Relaxed point defects in NC3Hf4 (Pm-3m)

Each is one defect in a periodic cell, named by the atoms that it adds and removes. Nearby atoms may have rearranged, and its site needn't be the most stable one. Unless it was free, the lattice is the bulk crystal's, which may come from another functional.

Cu in place of one Hf atom (C27CuHf35N9, net moment 0.9 μB), relaxed in r2SCAN:
72
Lattice="0 -4.612 -9.224 -9.224 0 4.612 -4.612 9.224 0" pbc="T T T"
Hf -2.304 0.001 -9.216
Hf -4.591 4.612 -6.97
C -4.619 -2.316 -6.907
Hf -2.305 -2.31 -6.917
Hf -4.612 0 -6.918
C -2.304 -0.001 -6.919
Hf -6.919 2.31 -6.919
C -4.605 2.316 -6.929
Hf -9.245 4.612 -6.866
C -6.918 4.612 -6.918
Hf -9.215 -2.358 -4.613
C -6.918 -2.275 -4.611
Hf -4.619 -2.348 -4.614
C -2.295 -2.302 -4.613
N -9.224 0 -4.612
Hf -6.92 -0.001 -4.62
N -4.611 0 -4.613
Hf -2.297 0.002 -4.621
C -11.53 2.275 -4.613
C -6.907 2.299 -4.612
Hf -4.596 2.315 -4.618
Hf -9.233 2.358 -4.611
Cu -11.53 4.612 -4.612
N -9.071 4.611 -4.612
Hf -6.867 4.619 -4.613
N -4.595 4.613 -4.613
C -9.217 -2.316 -2.318
Hf -6.917 -2.335 -2.339
Hf -9.225 0.001 -2.329
C -6.92 0 -2.304
Hf -4.624 -0.005 -2.328
C -2.317 -0.001 -2.312
Hf -11.527 2.335 -2.334
C -9.226 2.317 -2.316
Hf -6.914 2.31 -2.309
C -4.612 2.306 -2.306
Hf -2.31 2.302 -2.303
C -11.526 4.61 -2.279
Hf -9.231 4.612 -2.348
C -6.907 4.613 -2.3
Hf -4.6 4.617 -2.284
C -9.229 6.907 -2.317
Hf -6.918 6.918 -2.306
C -4.607 6.929 -2.295
Hf -9.208 -2.3 -0.001
N -9.226 0 -0.001
Hf -6.929 -0.007 -0.004
N -4.629 -0.001 0.001
Hf -2.357 -0.007 0.001
N -0.153 0.001 -0.001
C -11.527 2.303 -0.002
Hf -9.224 2.306 0
C -6.921 2.309 0.002
Hf -4.628 2.297 0.006
C -2.317 2.313 0
Hf -11.519 4.619 0.004
N -9.222 4.612 0.001
Hf -6.927 4.61 0.009
N -4.613 4.612 0.001
C -11.53 6.918 0
Hf -9.24 6.912 0.001
C -6.929 6.914 0.001
Hf -4.605 6.96 0.002
Hf -9.217 0 2.348
C -6.922 0.002 2.279
C -9.222 2.295 2.316
Hf -6.921 2.277 2.334
C -11.528 4.612 2.304
Hf -9.223 4.611 2.329
C -6.92 4.613 2.307
Hf -11.531 6.947 2.339
C -9.231 6.928 2.318

Cu in place of one C atom (C26CuHf36N9), relaxed in r2SCAN:
72
Lattice="0 -4.612 -9.224 -9.224 0 4.612 -4.612 9.224 0" pbc="T T T"
C -4.621 -2.309 -6.92
Hf -2.455 -2.304 -6.921
Hf -4.623 0.01 -6.92
C -2.308 0.001 -6.918
Hf -6.935 2.292 -6.917
C -4.613 2.291 -6.916
Hf -4.617 4.45 -6.923
C -6.919 4.607 -6.918
Hf -9.223 -2.301 -4.775
C -6.92 -2.306 -4.616
Hf -4.612 -2.306 -4.612
C -2.304 -2.306 -4.608
Hf -11.518 -0.007 -4.608
N -9.221 0.021 -4.631
Hf -6.926 -0.004 -4.606
N -4.613 -0.002 -4.609
Hf -2.3 -0.006 -4.616
C -11.531 2.305 -4.614
Hf -9.221 2.322 -4.626
C -6.918 2.306 -4.612
Hf -4.615 2.29 -4.598
C -2.305 2.307 -4.61
Hf -11.536 4.618 -4.608
N -9.223 4.614 -4.615
Hf -6.91 4.616 -4.618
N -4.615 4.591 -4.593
Hf -4.613 6.913 -4.449
Cu -9.224 -2.306 -2.306
Hf -6.769 -2.308 -2.303
C -4.603 -2.303 -2.304
C -6.917 0.005 -2.306
Hf -4.6 0.016 -2.304
C -2.306 0.001 -2.305
Hf -9.219 0.162 -2.301
Hf -11.53 2.306 -2.306
C -9.223 2.321 -2.308
Hf -6.901 2.32 -2.307
C -4.61 2.302 -2.306
Hf -2.324 2.308 -2.322
C -11.528 4.611 -2.306
Hf -9.213 4.602 -2.304
C -6.917 4.612 -2.303
Hf -4.61 4.598 -2.29
Hf -6.934 6.917 -2.29
C -4.611 6.915 -2.293
N -9.225 0.018 0.011
Hf -6.92 -0.007 -0.005
N -4.612 0 0
Hf -2.304 0.007 0.005
Hf -9.223 2.324 0.009
C -6.92 2.309 -0.001
Hf -4.622 2.308 -0.017
C -2.307 2.306 -0.007
Hf -11.542 4.619 -0.004
N -9.219 4.618 -0.004
Hf -6.918 4.612 0
N -4.617 4.606 0.004
C -11.529 6.918 0.007
Hf -9.214 6.916 0.017
C -6.916 6.915 0.001
Hf -4.613 6.9 -0.009
N -4.611 9.206 -0.011
Hf -9.224 0 2.306
C -6.918 -0.001 2.305
C -9.225 2.309 2.293
Hf -6.902 2.307 2.29
C -11.53 4.612 2.306
Hf -9.226 4.626 2.29
C -6.919 4.612 2.303
Hf -11.512 6.916 2.322
C -9.226 6.922 2.306
Hf -9.236 9.208 2.304

Cu in place of one N atom (C27CuHf36N8), relaxed in r2SCAN:
72
Lattice="0 -4.612 -9.224 -9.224 0 4.612 -4.612 9.224 0" pbc="T T T"
C -4.613 -2.304 -6.917
Hf -2.303 -2.309 -6.921
Hf -4.613 -0.008 -6.895
C -2.307 0.001 -6.916
Hf -6.914 2.309 -6.924
C -4.611 2.287 -6.901
C -6.931 4.612 -6.902
Hf -4.614 4.609 -6.748
C -6.899 -2.289 -4.613
Hf -4.604 -2.283 -4.611
C -2.308 -2.305 -4.611
Hf 0 -2.306 -4.612
Hf -9.221 -2.136 -4.61
N -9.219 0.019 -4.613
Hf -6.901 0.009 -4.611
N -4.612 0 -4.612
Hf -2.329 0.001 -4.62
C -11.514 2.293 -4.612
Hf -9.214 2.281 -4.61
C -6.917 2.306 -4.61
Hf -4.613 2.289 -4.603
C -2.306 2.306 -4.612
Hf -11.36 4.61 -4.609
N -9.205 4.613 -4.607
Hf -6.943 4.61 -4.602
N -4.611 4.607 -4.593
C -9.224 -2.29 -2.293
Hf -6.921 -2.312 -2.31
C -4.612 -2.306 -2.306
Hf -9.222 0.01 -2.281
C -6.918 0.002 -2.307
Hf -4.621 0.001 -2.323
C -2.323 -0.001 -2.325
Hf -11.536 2.31 -2.309
C -9.222 2.307 -2.306
Hf -6.918 2.306 -2.306
C -4.614 2.305 -2.306
Hf -2.3 2.302 -2.303
C -11.513 4.613 -2.287
Hf -9.215 4.611 -2.289
C -6.918 4.61 -2.305
Hf -4.614 4.602 -2.331
Hf -6.915 6.924 -2.302
C -4.612 6.902 -2.319
N -9.225 0.005 -0.019
Hf -6.893 0.002 -0.01
N -4.631 -0.001 -0.005
Hf -2.476 0.002 -0.003
Cu 0 0 0
Hf -9.223 2.323 -0.009
C -6.919 2.306 -0.002
Hf -4.622 2.331 -0.002
C -2.322 2.319 0
Hf -11.507 4.611 0.008
N -9.224 4.612 0
Hf -6.935 4.603 -0.001
N -4.617 4.593 0.001
Hf -2.306 4.612 0
Hf -4.615 6.748 -0.002
C -11.528 6.917 -0.001
Hf -9.232 6.895 -0.001
C -6.937 6.901 0.001
Hf -9.222 0.003 2.136
C -6.905 0 2.29
Hf -4.612 0 2.306
C -9.225 2.325 2.289
Hf -6.922 2.303 2.312
C -11.529 4.611 2.304
Hf -9.223 4.62 2.283
C -6.918 4.612 2.306
Hf -11.533 6.921 2.309
C -9.223 6.916 2.305
